Relaxed point defects in AgHg2AlSe4 (I-42m)

Each is one defect in a periodic cell, named by the atoms that it adds and removes. Nearby atoms may have rearranged, and its site needn't be the most stable one. Unless it was free, the lattice is the bulk crystal's, which may come from another functional.

One interstitial Ni atom (Ag6Al6Hg12NiSe24, charge +2, atomic moments summing to 1.8 μB), relaxed in r2SCAN+rVV10:
49
Lattice="3.0326 -9.0979 -5.7746 3.0326 9.0979 -5.7746 9.0979 -3.0326 5.7746" pbc="T T T"
Hg 6.278 -2.981 -8.475
Se 4.602 -1.466 -7.058
Se 10.626 -1.286 -7.079
Se 7.443 1.412 -7.073
Se 7.563 -4.7 -6.987
Se 4.607 4.639 -7.006
Al 6.025 -0.003 -5.79
Ag 9.052 3.032 -5.788
Al 6.063 -6.089 -5.73
Ag 9.083 -2.924 -5.744
Al 6.033 6.045 -5.703
Se 7.498 -7.539 -4.501
Se 10.677 -4.575 -4.45
Se 4.553 1.359 -4.487
Se 10.742 1.498 -4.47
Se 4.571 7.488 -4.48
Se 4.644 -4.668 -4.45
Se 7.335 -1.471 -4.442
Se 13.549 -1.303 -4.437
Se 7.445 4.588 -4.415
Hg 9.099 -0.04 -3.202
Hg 5.962 -9.029 -2.963
Hg 9.048 -6.065 -2.961
Hg 12.339 -3.102 -3.019
Hg 5.892 2.972 -2.955
Hg 3.039 -0.12 -2.871
Hg 3.036 -5.99 -2.812
Hg 5.986 -3.097 -2.789
Hg 12.14 3.036 -2.807
Hg 8.805 5.991 -2.679
Se 10.469 -7.638 -1.331
Se 7.667 -4.51 -1.321
Se 10.367 -1.576 -1.302
Se 1.681 1.571 -1.305
Se 7.848 1.569 -1.297
Se 10.526 4.534 -1.31
Se 4.436 -1.643 -1.221
Ag 12.09 -12.025 0.021
Al 9.079 -9.048 -0.001
Ag 12.099 -6.121 0.029
Al 9.082 -3.135 -0.002
Ag 6.141 -0.026 -0.031
Ag 12.029 0.006 0.022
Al 9.103 3.156 0.014
Ni 9.099 -0.019 0.213
Se 10.503 -4.501 1.331
Se 7.701 -1.693 1.348
Se 10.443 1.685 1.382
Hg 9.072 -0.052 3.11

One interstitial Ni atom (Ag6Al6Hg12NiSe24, charge +4, atomic moments summing to 3.2 μB), relaxed in r2SCAN+rVV10:
49
Lattice="3.0326 -9.0979 -5.7746 3.0326 9.0979 -5.7746 9.0979 -3.0326 5.7746" pbc="T T T"
Hg 6.296 -2.955 -8.43
Se 4.581 -1.441 -7.096
Se 10.617 -1.252 -7.116
Se 7.461 1.435 -7.072
Se 4.616 4.676 -7.062
Se 7.597 -4.702 -7.015
Al 6.078 -6.076 -5.755
Ag 9.131 -2.917 -5.788
Al 6.021 0.01 -5.815
Ag 3.006 -3.01 -5.722
Al 6.031 6.085 -5.748
Se 7.505 -7.489 -4.473
Se 4.631 -4.644 -4.504
Se 10.651 -4.596 -4.472
Se 7.341 -1.5 -4.508
Se 13.574 -1.283 -4.468
Se 4.527 1.363 -4.533
Se 10.751 1.519 -4.478
Se 7.495 4.639 -4.493
Se 4.537 7.481 -4.498
Hg 9.027 0.012 -3.287
Hg 12.348 -3.115 -3.13
Hg 5.84 3.09 -3.135
Hg 5.928 -9.005 -3.018
Hg 9.028 -6.017 -2.889
Hg 3.075 -0.11 -2.86
Hg 3.059 -5.968 -2.82
Hg 5.949 -3.087 -2.833
Hg 8.805 6.016 -2.684
Se 10.384 -1.523 -1.376
Se 7.774 1.593 -1.358
Se 10.473 -7.578 -1.291
Se 7.657 -4.423 -1.304
Se 1.691 1.557 -1.288
Se 10.505 4.535 -1.317
Se 4.472 -1.605 -1.221
Ag 12.082 -12.03 0.001
Al 9.079 -9.039 -0.02
Ag 6.072 -6.064 -0.039
Al 9.094 -3.038 -0.007
Ag 6.12 0.038 -0.003
Ni 9.066 0.013 -0.016
Ag 12.067 0.025 -0.049
Al 9.075 3.132 -0.012
Se 10.502 -4.427 1.316
Se 7.768 -1.542 1.35
Se 10.391 1.583 1.307
Hg 9.117 -5.999 2.933
Hg 9.114 0.018 3.201

One interstitial Ni atom (Ag6Al6Hg12NiSe24), loosely relaxed in r2SCAN+rVV10:
49
Lattice="3.0326 -9.0979 -5.7746 3.0326 9.0979 -5.7746 9.0979 -3.0326 5.7746" pbc="T T T"
Ag 6 -0.085 -11.401
Hg 8.919 -0.047 -8.675
Hg 5.845 -3.167 -8.533
Se 4.698 4.688 -7.157
Se 7.476 -4.684 -7.088
Se 4.59 -1.361 -7.088
Se 10.663 -1.294 -7.036
Se 7.464 1.466 -7.034
Ag 3.11 3.036 -5.879
Ag 8.992 -2.928 -5.815
Al 6.034 0.028 -5.768
Al 6.097 -6.02 -5.664
Al 6.056 6.054 -5.739
Se 10.668 -4.587 -4.587
Se 4.632 -4.56 -4.475
Se 4.601 1.423 -4.45
Se 10.703 1.498 -4.499
Se 7.328 -1.447 -4.415
Se 13.494 -1.399 -4.428
Se 7.466 4.63 -4.423
Se 4.568 7.338 -4.377
Se 7.413 -7.38 -4.232
Hg 9.135 -0.087 -3.099
Hg 9.557 -6.355 -2.966
Hg 3.073 -6.083 -2.96
Hg 12.02 -3.037 -2.912
Hg 3.102 -0.148 -2.921
Hg 6.078 2.926 -2.826
Hg 12.081 3.047 -2.835
Hg 6.08 -3.199 -2.68
Se 7.918 -4.595 -1.465
Se 10.487 4.683 -1.494
Se 10.742 -7.855 -1.266
Se 10.499 -1.566 -1.341
Se 7.859 1.577 -1.316
Se 4.488 -1.627 -1.238
Se 1.812 1.391 -1.041
Al 9.149 3.252 -0.164
Ag 6.098 -5.903 -0.101
Al 9.048 -3.011 -0.097
Al 9.127 -9.015 0.02
Ag 12.021 -5.96 0.036
Ag 5.872 0.325 -0.017
Ni 8.608 0.456 0.908
Se 7.49 -1.589 0.995
Se 10.54 1.763 1.031
Se 10.412 -4.365 1.335
Hg 5.902 -2.777 2.812
Hg 9.564 -0.442 2.944

One interstitial Ni atom (Ag6Al6Hg12NiSe24, charge +1, atomic moments summing to 0.9 μB), relaxed in r2SCAN+rVV10:
49
Lattice="3.0326 -9.0979 -5.7746 3.0326 9.0979 -5.7746 9.0979 -3.0326 5.7746" pbc="T T T"
Hg 6.218 -3.033 -8.515
Se 7.529 -4.747 -7.079
Se 10.601 -1.326 -7.061
Se 7.438 1.418 -7.076
Se 4.64 4.724 -7.107
Se 4.622 -1.47 -7.048
Ag 8.964 -2.96 -5.788
Al 6.009 0.025 -5.771
Ag 9.055 3.05 -5.797
Al 6.083 -6.092 -5.731
Ag 15.051 -2.95 -5.725
Al 12.054 0.042 -5.748
Se 7.51 -7.544 -4.486
Se 10.652 -4.571 -4.509
Se 4.548 1.459 -4.548
Se 7.459 4.705 -4.506
Se 4.551 7.497 -4.473
Se 4.665 -4.671 -4.446
Se 7.354 -1.411 -4.424
Se 13.49 -1.318 -4.41
Se 10.631 1.431 -4.443
Hg 5.974 -9.041 -2.952
Hg 9.09 -6.068 -2.972
Hg 12.297 -3.171 -2.998
Hg 6.073 2.98 -3.019
Hg 9.079 -0.097 -2.921
Hg 3.064 -0.032 -2.944
Hg 12.067 3.04 -2.919
Hg 3.037 -6.015 -2.84
Hg 6.014 -3.071 -2.796
Hg 8.848 6.009 -2.703
Se 7.684 1.662 -1.398
Se 10.45 -7.672 -1.301
Se 7.69 -4.514 -1.342
Se 4.451 -1.562 -1.279
Se 10.502 4.499 -1.323
Se 10.475 -1.625 -1.247
Se 1.693 1.508 -1.228
Al 9.035 3.104 -0.056
Ag 12.104 -6.134 0.028
Al 9.074 -3.115 0.006
Al 2.998 -2.957 -0.003
Ag 6.206 0.001 -0.016
Ag 12.085 0.228 0.029
Ni 9.524 -0.324 0.613
Se 10.511 -4.489 1.316
Se 7.661 -1.715 1.318
Se 10.363 1.717 1.386
Hg 9.035 -0.161 3.207

One interstitial Ni atom (Ag6Al6Hg12NiSe24, charge +3, atomic moments summing to 2.5 μB), loosely relaxed in r2SCAN+rVV10:
49
Lattice="3.0326 -9.0979 -5.7746 3.0326 9.0979 -5.7746 9.0979 -3.0326 5.7746" pbc="T T T"
Hg 6.073 3.105 -8.56
Hg 6.288 -2.999 -8.443
Se 4.586 -1.485 -7.074
Se 10.62 -1.288 -7.057
Se 7.584 -4.727 -6.983
Se 7.45 1.411 -7.046
Se 4.614 4.648 -7.006
Al 6.015 -0.021 -5.802
Ag 9.072 3.03 -5.766
Al 6.068 -6.105 -5.712
Ag 2.999 -3.075 -5.711
Ag 9.106 -2.947 -5.743
Al 6.043 6.065 -5.716
Se 7.498 -7.537 -4.457
Se 4.639 -4.671 -4.452
Se 10.673 -4.609 -4.459
Se 7.33 -1.514 -4.469
Se 4.53 1.333 -4.507
Se 10.754 1.513 -4.453
Se 4.56 7.469 -4.47
Se 13.569 -1.299 -4.443
Se 7.469 4.619 -4.426
Hg 9.056 -0.019 -3.256
Hg 12.379 -3.138 -3.086
Hg 5.851 3.022 -3.066
Hg 5.935 -9.04 -2.959
Hg 9.032 -6.046 -2.916
Hg 5.973 -3.126 -2.776
Hg 3.037 -0.125 -2.838
Hg 12.154 3.064 -2.789
Hg 8.829 6.009 -2.667
Se 10.467 -7.621 -1.304
Se 7.672 -4.478 -1.28
Se 10.347 -1.576 -1.337
Se 1.679 1.566 -1.283
Se 7.811 1.556 -1.334
Se 10.514 4.528 -1.294
Se 4.461 -1.628 -1.216
Ag 12.097 -12.046 0.029
Al 9.081 -9.042 0.014
Al 9.086 -3.089 0.039
Ag 6.128 0.008 -0.006
Ag 12.049 -0.02 -0.021
Al 9.085 3.112 -0.01
Ni 9.094 -0.018 0.088
Se 10.507 -4.483 1.341
Se 10.433 1.629 1.344
Se 7.715 -1.627 1.369
Hg 9.096 -0.014 3.152
